Relaxed crystal structures

KOs2O6 (Fd-3m), relaxed in PBE:
{"group": "Fd-3m", "origin": 2, "cell": {"a": 10.186}, "sites": [["K", "8a", 0.125, 0.125, 0.125], ["Os", "16d", 0.5, 0.5, 0.5], ["O", "48f", 0.4348, 0.125, 0.125]]}

KOs2O6 (P4/mmm), relaxed in PBE:
{"group": "P4/mmm", "cell": {"a": 3.834, "c": 7.702}, "sites": [["K", "1a", 0, 0, 0], ["Os", "2h", 0.5, 0.5, 0.2581], ["O", "1c", 0.5, 0.5, 0], ["O", "1d", 0.5, 0.5, 0.5], ["O", "4i", 0, 0.5, 0.2527]]}

KOs2O6 (C2/m), relaxed in PBE:
{"group": "C2/m", "cell": {"a": 10.053, "b": 3.996, "c": 6.812, "beta": 86.67}, "sites": [["K", "2a", 0, 0, 0], ["Os", "4i", 0.6474, 0, 0.4146], ["O", "4i", 0.4579, 0, 0.3426], ["O", "4i", 0.701, 0, 0.1642], ["O", "4i", 0.1818, 0, 0.4457]]}

KOs2O6 (Amm2), relaxed in PBE:
{"group": "Amm2", "cell": {"a": 3.783, "b": 5.939, "c": 10.998}, "sites": [["K", "2a", 0, 0, 0], ["Os", "2b", 0.5, 0, 0.3003], ["Os", "2b", 0.5, 0, 0.5835], ["O", "2a", 0, 0, 0.2989], ["O", "2a", 0, 0, 0.5836], ["O", "4e", 0.5, 0.2015, 0.4412], ["O", "4e", 0.5, 0.2475, 0.1892]]}

KOs2O6 (P4/mmm), relaxed in PBE:
{"group": "P4/mmm", "cell": {"a": 5.423, "c": 3.846}, "sites": [["K", "1a", 0, 0, 0], ["Os", "2e", 0, 0.5, 0.5], ["O", "2f", 0, 0.5, 0], ["O", "4k", 0.2496, 0.2496, 0.5]]}

KOs2O6 (P63/mmc), relaxed in PBE:
{"group": "P6_3/mmc", "cell": {"a": 5.614, "c": 9.545}, "sites": [["K", "2c", "1/3", "2/3", 0.25], ["Os", "4f", "1/3", "2/3", 0.6045], ["O", "6g", 0.5, 0, 0], ["O", "6h", 0.8099, 0.6198, 0.25]]}
